Relaxed structures: ZnS0.375Te0.625/MgSe on InP(001)

Each layer is strained to the substrate's lattice, and an alloy is one quasirandom cell.

A superlattice of the two layers (Mg24S11Se24Te13Zn24), relaxed in r2SCAN:
96
Lattice="8.3226 0 0 0 8.3226 0 0 0 35.2072" pbc="T T T"
Zn 3.997 0.035 0.734
Zn 3.997 4.126 0.734
Zn 0.197 0 0.796
Zn 0.197 4.161 0.797
Te 6.229 0.022 2.132
Te 6.229 4.139 2.132
S 2.121 0.024 2.177
S 2.121 4.137 2.177
Zn 2.211 6.242 3.411
Zn 2.109 2.08 3.497
Zn 6.087 6.242 3.635
Zn 6.232 2.08 3.717
S 0.052 2.08 4.845
S 4.114 2.08 4.853
Te 0.047 6.242 4.932
S 4.099 6.242 4.87
Zn 4.138 0.013 6.109
Zn 4.138 4.148 6.108
Zn 0.021 0.206 6.274
Zn 0.021 3.955 6.274
Te 2.134 0.063 7.785
Te 6.192 0.057 7.785
Te 2.134 4.099 7.785
Te 6.192 4.103 7.785
Zn 2.068 6.243 9.249
Zn 6.244 6.241 9.32
Zn 2.27 2.082 9.442
Zn 6.043 2.08 9.493
Te 0.041 2.081 10.862
S 4.111 2.081 10.894
Te 0.045 6.242 10.889
Te 4.115 6.242 10.867
Zn 4.015 0.16 12.3
Zn 4.015 4.002 12.3
Zn 0.194 0.02 12.469
Zn 0.194 4.141 12.469
S 2.158 0.054 13.787
Te 6.205 0.05 13.776
S 2.158 4.107 13.787
Te 6.205 4.111 13.777
Zn 2.252 6.242 14.991
Zn 2.11 2.08 15.146
Zn 6.043 6.242 15.251
Zn 6.237 2.081 15.407
S 0.075 2.081 16.506
S 4.097 2.081 16.534
Te 0.063 6.242 16.477
S 4.076 6.242 16.522
Mg 4.119 0.008 17.893
Mg 4.119 4.153 17.893
Mg 0.038 0.165 18.042
Mg 0.038 3.996 18.042
Se 6.202 0.026 19.435
Se 6.202 4.136 19.435
Se 2.119 0.026 19.518
Se 2.119 4.136 19.518
Mg 6.234 6.242 20.938
Mg 2.109 2.081 21.044
Mg 6.203 2.081 20.989
Mg 2.079 6.242 20.989
Se 8.303 2.081 22.491
Se 4.17 6.242 22.491
Se 8.304 6.242 22.478
Se 4.171 2.081 22.553
Mg 4.158 4.178 24.029
Mg 8.314 4.165 24.005
Mg 4.158 8.306 24.029
Mg 8.314 8.319 24.005
Se 2.068 4.165 25.531
Se 6.242 4.165 25.528
Se 2.068 8.319 25.531
Se 6.242 8.319 25.527
Mg 2.075 2.081 27.049
Mg 6.238 2.081 27.033
Mg 6.238 6.242 27.037
Mg 2.074 6.242 27.054
Se 4.168 2.081 28.555
Se 8.307 2.081 28.554
Se 4.168 6.242 28.556
Se 8.306 6.242 28.553
Mg 4.185 0 30.072
Mg 4.185 4.162 30.072
Mg 8.293 4.165 30.065
Mg 8.293 8.32 30.065
Se 2.074 4.169 31.527
Se 2.074 8.315 31.527
Se 6.245 4.167 31.63
Se 6.245 8.317 31.63
Mg 2.055 2.081 33.005
Mg 2.081 6.242 33.035
Mg 6.263 2.081 33.147
Mg 6.249 6.242 33.175
Se 4.089 2.081 34.544
Se 0.074 2.08 34.616
Se 0.078 6.242 34.623
Se 4.095 6.242 34.604
